Relaxed structures from a DFT study of the reaction RuF4* → RuF3* + F* on Al-terminated RuAl(100) precovered with 11.2 F per nm²

They can include metastable forms and reference structures, such as a clean host or a free molecule. Learned potentials proposed many of the starting structures, and made any amorphous part.

A slab (Al48F12Ru36), relaxed in rev-vdW-DF2 with the first 48 atoms held:
96
Lattice="10.7907 0 0 -4.1503 9.9606 0 0 0 25" pbc="T T F"
Al 0 0 6
Al 4.15 0.83 6
Al 8.3 1.66 6
Al 1.66 2.49 6
Al 5.81 3.32 6
Al -0.83 4.15 6
Al 3.32 4.98 6
Al 7.471 5.81 6
Al 0.83 6.64 6
Al 4.98 7.471 6
Al -1.66 8.3 6
Al 2.49 9.131 6
Ru 2.075 0.415 7.496
Ru 6.225 1.245 7.496
Ru -0.415 2.075 7.496
Ru 3.735 2.905 7.496
Ru 7.886 3.735 7.496
Ru 1.245 4.565 7.496
Ru 5.395 5.395 7.496
Ru -1.245 6.225 7.496
Ru 2.905 7.056 7.496
Ru 7.055 7.886 7.496
Ru 0.415 8.716 7.496
Ru 4.565 9.546 7.496
Al 0 0 8.993
Al 4.15 0.83 8.993
Al 8.3 1.66 8.993
Al 1.66 2.49 8.993
Al 5.81 3.32 8.993
Al -0.83 4.15 8.993
Al 3.32 4.98 8.993
Al 7.471 5.81 8.993
Al 0.83 6.64 8.993
Al 4.98 7.471 8.993
Al -1.66 8.3 8.993
Al 2.49 9.131 8.993
Ru 2.075 0.415 10.489
Ru 6.225 1.245 10.489
Ru -0.415 2.075 10.489
Ru 3.735 2.905 10.489
Ru 7.886 3.735 10.489
Ru 1.245 4.565 10.489
Ru 5.395 5.395 10.489
Ru -1.245 6.225 10.489
Ru 2.905 7.056 10.489
Ru 7.055 7.886 10.489
Ru 0.415 8.716 10.489
Ru 4.565 9.546 10.489
Al 8.271 1.63 11.94
Al -0.829 4.151 11.894
Al 0.832 6.694 11.923
Al 0.004 0.026 11.983
Al 4.173 0.839 11.979
Al 1.632 2.54 11.991
Al 5.833 3.285 11.983
Al 3.292 4.975 11.988
Al 7.489 5.771 12.002
Al 4.943 7.452 11.992
Al -1.624 8.302 12.018
Al 2.505 9.114 11.987
Ru 7.055 7.874 13.428
Ru 2.056 0.467 13.474
Ru -0.545 2.136 13.475
Ru 3.694 2.931 13.524
Ru 8.035 3.665 13.545
Ru 1.089 4.745 13.533
Ru 5.39 5.378 13.455
Ru -1.165 6.15 13.494
Ru 2.837 7.03 13.534
Ru 0.482 8.709 13.531
Ru 4.587 9.527 13.479
Ru 6.31 1.171 13.551
Al 4.154 0.847 14.744
Al 5.843 3.303 14.709
Al 1.564 2.574 14.818
Al 3.305 4.971 14.949
Al 7.453 5.809 14.993
Al 5.086 7.35 15.017
Al -1.75 8.386 14.974
Al -4.07 9.921 14.986
Al 8.442 1.459 15.343
Al 2.749 8.948 15.334
Al 0.643 6.892 15.413
Al -0.796 4.131 15.673
F 6.299 6.563 16.242
F -2.915 9.164 16.24
F 9.814 0.546 16.314
F 0.68 2.994 16.337
F 8.579 5.243 16.318
F -0.808 7.708 16.343
F 4.171 8.12 16.343
F 7.219 0.504 16.393
F 8.894 2.838 16.483
F 0.292 5.441 16.476
F 1.681 7.973 16.485
F 3.355 4.984 16.635
